Relaxed surfaces of LuRh2Mg2 (I4/mmm)

Miller indices refer to the conventional cell with roughly a = 3.3 Å, c = 16.5 Å. A slab's termination, or an adsorbate's site, needn't be the most stable one. Unless it was free, the lattice is the bulk crystal's, which may come from another functional.

A (001) slab (1 Lu, 2 Mg and 2 Rh atoms), relaxed in RPBE:
5
Lattice="3.3191 0 0 0 3.3191 0 0 0 21.5813" pbc="T T F"
Mg 0 0 7.655
Rh 1.66 1.66 9.055
Lu 0 0 10.791
Rh 1.66 1.66 12.526
Mg 0 0 13.927

A (001) slab with CO added as an adsorbate (1 C, 4 Lu, 8 Mg, 1 O and 8 Rh atoms), relaxed in RPBE with the first 12 atoms held:
22
Lattice="6.6383 0 0 0 6.6383 0 0 0 21.5813" pbc="T T F"
Mg 0 0 6.405
Mg 3.319 0 6.405
Mg 0 3.319 6.405
Mg 3.319 3.319 6.405
Rh 1.66 1.66 7.805
Rh 4.979 1.66 7.805
Rh 1.66 4.979 7.805
Rh 4.979 4.979 7.805
Lu 0 0 9.541
Lu 3.319 0 9.541
Lu 0 3.319 9.541
Lu 3.319 3.319 9.541
Rh 4.98 1.66 11.238
Rh 1.659 4.977 11.239
Rh 4.979 4.979 11.209
Rh 1.662 1.657 11.795
Mg 3.419 3.417 12.694
Mg 6.54 3.417 12.693
Mg 3.42 6.537 12.697
Mg 6.54 6.538 12.694
C 1.66 1.656 13.675
O 1.661 1.654 14.874

A (001) slab with CO added as an adsorbate (1 C, 4 Lu, 8 Mg, 1 O and 8 Rh atoms), relaxed in RPBE with the first 12 atoms held:
22
Lattice="6.6383 0 0 0 6.6383 0 0 0 21.5813" pbc="T T F"
Mg 0 0 6.405
Mg 3.319 0 6.405
Mg 0 3.319 6.405
Mg 3.319 3.319 6.405
Rh 1.66 1.66 7.805
Rh 4.979 1.66 7.805
Rh 1.66 4.979 7.805
Rh 4.979 4.979 7.805
Lu 0 0 9.541
Lu 3.319 0 9.541
Lu 0 3.319 9.541
Lu 3.319 3.319 9.541
Rh 1.654 1.653 11.273
Rh 4.985 1.654 11.273
Rh 1.654 4.985 11.273
Rh 4.985 4.985 11.273
Mg 3.32 0 12.683
Mg 0 3.319 12.683
Mg 3.32 3.319 12.671
Mg 0.002 6.637 12.76
C 0.029 6.617 15.072
O 0.044 6.605 16.225

A (001) slab (4 Lu, 8 Mg and 8 Rh atoms), relaxed in RPBE with the first 12 atoms held:
20
Lattice="6.6383 0 0 0 6.6383 0 0 0 21.5813" pbc="T T F"
Mg 0 0 6.405
Mg 3.319 0 6.405
Mg 0 3.319 6.405
Mg 3.319 3.319 6.405
Rh 1.66 1.66 7.805
Rh 4.979 1.66 7.805
Rh 1.66 4.979 7.805
Rh 4.979 4.979 7.805
Lu 0 0 9.541
Lu 3.319 0 9.541
Lu 0 3.319 9.541
Lu 3.319 3.319 9.541
Rh 1.659 1.659 11.283
Rh 4.978 1.66 11.287
Rh 1.659 4.978 11.287
Rh 4.979 4.978 11.286
Mg 3.32 3.32 12.691
Mg 6.637 3.32 12.691
Mg 3.32 6.637 12.69
Mg 6.637 6.637 12.691
